Relaxed structures from a DFT study of these cases:
- RuO4 adsorbed on a full inhibitor layer of ethanol (bound by EtOH → C2H5O* + ½ H2; 5.7 per nm²) on bare Ru(0001)
- the reaction RuO4 → RuO3* + O* at a full inhibitor layer of ethanol (bound by EtOH → C2H5O* + ½ H2; 5.7 per nm²) on bare Ru(0001)
- RuO4 adsorbed on a full inhibitor layer of ethanol (bound by EtOH → C2H5O* + ½ H2; 5.7 per nm²), less one molecule per cell, on bare Ru(0001)
- the reaction RuO4 → RuO3* + O* at a full inhibitor layer of ethanol (bound by EtOH → C2H5O* + ½ H2; 5.7 per nm²), less one molecule per cell, on bare Ru(0001)

They can include metastable forms and reference structures, such as a clean host or a free molecule. Learned potentials proposed many of the starting structures, and made any amorphous part.

A slab (C16H40O12Ru101, net moment 0.7 μB), relaxed in r2SCAN+rVV10 with the first 50 atoms held:
169
Lattice="13.485 0 0 -6.7425 11.6784 0 0 0 25" pbc="T T F"
Ru 0 1.557 6
Ru 2.697 1.557 6
Ru 5.394 1.557 6
Ru 8.091 1.557 6
Ru 10.788 1.557 6
Ru -1.349 3.893 6
Ru 1.348 3.893 6
Ru 4.045 3.893 6
Ru 6.742 3.893 6
Ru 9.439 3.893 6
Ru -2.697 6.229 6
Ru 0 6.229 6
Ru 2.697 6.229 6
Ru 5.394 6.229 6
Ru 8.091 6.229 6
Ru -4.046 8.564 6
Ru -1.349 8.564 6
Ru 1.348 8.564 6
Ru 4.045 8.564 6
Ru 6.742 8.564 6
Ru -5.394 10.9 6
Ru -2.697 10.9 6
Ru 0 10.9 6
Ru 2.697 10.9 6
Ru 5.394 10.9 6
Ru 1.348 0.779 8.126
Ru 4.045 0.779 8.126
Ru 6.742 0.779 8.126
Ru 9.439 0.779 8.126
Ru 12.136 0.779 8.126
Ru 0 3.114 8.126
Ru 2.697 3.114 8.126
Ru 5.394 3.114 8.126
Ru 8.091 3.114 8.126
Ru 10.788 3.114 8.126
Ru -1.349 5.45 8.126
Ru 1.348 5.45 8.126
Ru 4.045 5.45 8.126
Ru 6.742 5.45 8.126
Ru 9.439 5.45 8.126
Ru -2.697 7.786 8.126
Ru 0 7.786 8.126
Ru 2.697 7.786 8.126
Ru 5.394 7.786 8.126
Ru 8.091 7.786 8.126
Ru -4.046 10.121 8.126
Ru -1.349 10.121 8.126
Ru 1.348 10.121 8.126
Ru 4.045 10.121 8.126
Ru 6.742 10.121 8.126
Ru 0.019 1.551 10.238
Ru 2.683 1.551 10.241
Ru 4.054 3.908 10.242
Ru -0.001 6.225 10.23
Ru 8.096 6.235 10.25
Ru -4.057 8.556 10.243
Ru -1.331 8.564 10.248
Ru 4.052 8.577 10.249
Ru -2.691 10.906 10.249
Ru -0.002 10.898 10.245
Ru 2.715 10.893 10.24
Ru 5.405 1.553 10.254
Ru 8.088 1.57 10.257
Ru 10.777 1.557 10.252
Ru -1.354 3.907 10.253
Ru 1.352 3.902 10.272
Ru 6.737 3.885 10.252
Ru 9.438 3.887 10.265
Ru -2.7 6.211 10.289
Ru 2.698 6.218 10.26
Ru 5.386 6.23 10.258
Ru 1.347 8.563 10.263
Ru 6.743 8.556 10.262
Ru -5.387 10.909 10.265
Ru 5.388 10.892 10.267
Ru 6.779 0.748 12.318
Ru 4.051 0.826 12.297
Ru 9.39 0.765 12.304
Ru 12.116 0.825 12.279
Ru -0.027 3.079 12.29
Ru 2.734 3.108 12.29
Ru 5.344 3.098 12.316
Ru 10.836 3.095 12.323
Ru 8.073 3.159 12.327
Ru 6.768 5.435 12.307
Ru 9.421 5.439 12.329
Ru -1.328 5.473 12.326
Ru 1.356 5.454 12.327
Ru 4.039 5.466 12.293
Ru -2.719 7.818 12.297
Ru 0.022 7.764 12.314
Ru 2.73 7.788 12.293
Ru 5.409 7.759 12.301
Ru 8.075 7.779 12.298
Ru -4.001 10.086 12.292
Ru -1.381 10.086 12.308
Ru 1.333 10.143 12.293
Ru 6.77 10.097 12.3
Ru 1.343 0.738 12.355
Ru 4.065 10.102 12.354
O -1.286 2.343 13.843
O 0.012 6.244 13.815
O -2.655 9.322 13.847
O 1.356 11.626 13.841
O 4 2.373 13.867
O 7.968 4.657 13.861
H 7.258 10.208 14.23
O 1.318 0.471 14.334
H 3.239 8.068 14.37
H 5.034 8.123 14.422
O 4.08 9.968 14.355
H 6.121 11.516 14.716
C 4.107 8.673 14.791
C -6.315 11.204 14.815
H 2.563 4.31 15.102
C -0.058 6.297 15.248
H 6.653 6.624 15.204
C -1.117 2.409 15.269
C 3.77 2.542 15.273
H 4.299 4.637 15.271
C 7.619 4.701 15.252
C -2.524 9.387 15.272
H -1.541 11.29 15.252
C 1.33 11.571 15.273
H 8.258 2.014 15.444
H 6.678 4.149 15.367
H 1.037 8.137 15.416
H -3.302 11.384 15.378
H 6.595 1.432 15.476
H -0.153 1.945 15.493
H 2.921 1.903 15.533
H -1.073 3.465 15.536
O 10.586 4.991 15.475
H -1.035 6.719 15.494
H 8.4 6.684 15.515
C 3.481 3.987 15.604
H -0.023 5.269 15.617
H 2.025 6.673 15.597
H -1.63 8.819 15.55
H 0.649 10.76 15.557
H 2.338 11.31 15.602
H 11.128 0.686 15.651
H 10.29 2.253 15.73
C 7.479 6.128 15.721
H -3.388 8.878 15.711
C -2.422 10.827 15.705
C 7.612 1.219 15.816
H 4.659 2.184 15.802
H 8.401 4.182 15.806
C 1.056 7.121 15.826
C 11.219 1.73 15.965
C 4.061 8.557 16.304
C -6.022 10.826 16.256
H -5.029 10.393 16.363
H 4.12 7.513 16.615
H 6.729 10.103 16.613
H 3.353 4.108 16.683
H 3.133 8.988 16.685
H 4.899 9.101 16.742
H 7.299 6.15 16.798
H -2.338 10.896 16.793
H 0.66 0.041 16.883
H 7.637 1.231 16.908
H 0.942 7.173 16.911
H 11.366 1.767 17.047
Ru -2.777 5.288 17.17
O -2.778 6.979 17.442
O -1.307 4.605 17.721
O 9.367 4.551 17.931

A slab (C16H40O12Ru101), relaxed in r2SCAN+rVV10 with the first 50 atoms held:
169
Lattice="13.485 0 0 -6.7425 11.6784 0 0 0 25" pbc="T T F"
Ru 0 1.557 6
Ru 2.697 1.557 6
Ru 5.394 1.557 6
Ru 8.091 1.557 6
Ru 10.788 1.557 6
Ru -1.349 3.893 6
Ru 1.348 3.893 6
Ru 4.045 3.893 6
Ru 6.742 3.893 6
Ru 9.439 3.893 6
Ru -2.697 6.229 6
Ru 0 6.229 6
Ru 2.697 6.229 6
Ru 5.394 6.229 6
Ru 8.091 6.229 6
Ru -4.046 8.564 6
Ru -1.349 8.564 6
Ru 1.348 8.564 6
Ru 4.045 8.564 6
Ru 6.742 8.564 6
Ru -5.394 10.9 6
Ru -2.697 10.9 6
Ru 0 10.9 6
Ru 2.697 10.9 6
Ru 5.394 10.9 6
Ru 1.348 0.779 8.126
Ru 4.045 0.779 8.126
Ru 6.742 0.779 8.126
Ru 9.439 0.779 8.126
Ru 12.136 0.779 8.126
Ru 0 3.114 8.126
Ru 2.697 3.114 8.126
Ru 5.394 3.114 8.126
Ru 8.091 3.114 8.126
Ru 10.788 3.114 8.126
Ru -1.349 5.45 8.126
Ru 1.348 5.45 8.126
Ru 4.045 5.45 8.126
Ru 6.742 5.45 8.126
Ru 9.439 5.45 8.126
Ru -2.697 7.786 8.126
Ru 0 7.786 8.126
Ru 2.697 7.786 8.126
Ru 5.394 7.786 8.126
Ru 8.091 7.786 8.126
Ru -4.046 10.121 8.126
Ru -1.349 10.121 8.126
Ru 1.348 10.121 8.126
Ru 4.045 10.121 8.126
Ru 6.742 10.121 8.126
Ru 0.023 1.547 10.243
Ru 2.679 1.542 10.243
Ru 10.784 1.549 10.227
Ru 8.096 1.578 10.245
Ru 4.049 3.899 10.228
Ru -2.699 6.211 10.247
Ru 0.008 6.224 10.232
Ru 6.744 8.576 10.212
Ru -2.687 10.908 10.242
Ru 2.701 10.897 10.235
Ru 5.399 1.548 10.261
Ru -1.346 3.906 10.251
Ru 1.349 3.894 10.267
Ru 6.753 3.874 10.271
Ru 9.426 3.904 10.282
Ru 2.701 6.217 10.255
Ru 5.4 6.227 10.258
Ru 8.112 6.231 10.287
Ru -4.058 8.548 10.27
Ru -1.329 8.561 10.263
Ru 1.348 8.574 10.26
Ru 4.048 8.573 10.253
Ru -5.395 10.905 10.279
Ru -0.002 10.893 10.25
Ru 5.393 10.888 10.271
Ru 6.78 0.749 12.304
Ru 9.39 0.748 12.274
Ru 4.037 0.824 12.306
Ru 12.135 0.811 12.278
Ru -0.043 3.089 12.303
Ru 2.734 3.106 12.286
Ru 5.332 3.101 12.29
Ru 10.822 3.057 12.281
Ru 6.677 5.406 12.332
Ru 1.359 5.451 12.313
Ru 4.029 5.488 12.282
Ru 5.309 7.734 12.308
Ru 0.06 7.781 12.321
Ru 2.743 7.771 12.292
Ru -3.975 10.119 12.295
Ru -1.373 10.094 12.307
Ru 1.331 10.145 12.308
Ru 4.02 10.116 12.345
Ru 6.736 10.169 12.334
Ru 1.332 0.723 12.397
Ru 8.09 3.116 12.378
Ru -1.247 5.425 12.363
Ru 9.426 5.434 12.416
Ru 8.102 7.77 12.42
Ru -2.692 7.874 12.354
O -2.603 6.227 13.508
O 6.641 8.587 13.497
O 12.115 2.313 13.839
O 0.097 6.215 13.843
O 8.195 0.022 13.875
O 3.963 2.372 13.867
O -2.663 9.388 13.865
O 6.474 5.678 14.315
O 4.156 9.998 14.312
O 1.304 0.725 14.372
O 8.106 3.131 14.358
H 3.32 8.086 14.387
Ru 8.169 6.227 14.491
H 6.141 3.526 14.806
H 6.452 11.148 14.819
H -5.435 10.404 14.909
H 6.634 1.847 15.022
C 6.97 2.89 15.144
H 2.584 4.354 15.072
C 3.606 8.955 15.052
C -5.985 11.339 15.118
C 8.669 0.166 15.228
C 12.029 2.326 15.273
C 3.702 2.535 15.267
H 4.32 4.614 15.339
C -0.034 6.088 15.265
C -2.576 9.416 15.292
H -1.644 11.338 15.27
H 2.906 11.364 15.26
H 8.805 1.235 15.4
H 10.063 3.205 15.352
H -2.112 4.378 15.386
H -3.4 11.389 15.402
H 2.819 1.93 15.489
H 0.12 5.032 15.513
H -1.065 6.361 15.517
H 2.663 9.271 15.519
H 11.7 1.329 15.586
H -0.44 2.484 15.647
C 3.464 3.987 15.61
H 5.489 8.075 15.62
H -1.679 8.854 15.579
C 11.068 3.392 15.736
O 9.243 6.592 15.734
H 1.984 6.681 15.706
H 0.817 8.011 15.659
H -3.451 8.891 15.688
C -2.508 10.855 15.731
H 4.56 2.129 15.813
H 0.637 10.251 15.882
C 0.964 6.973 15.963
C 4.58 8.444 16.097
C 0.971 11.234 16.226
H 6.834 0.178 16.387
C 7.265 3.2 16.6
C -5.932 11.621 16.611
H 3.285 4.09 16.684
H 7.584 4.24 16.706
H 4.131 7.638 16.682
H 11.027 3.414 16.829
H 4.847 9.259 16.774
H -2.421 10.932 16.817
H 1.835 0.115 16.941
H 0.215 0.816 16.875
H 8.061 2.563 16.991
H 0.839 6.902 17.046
H 6.371 3.05 17.213
H 7.161 10.758 17.156
H 1.476 11.105 17.186
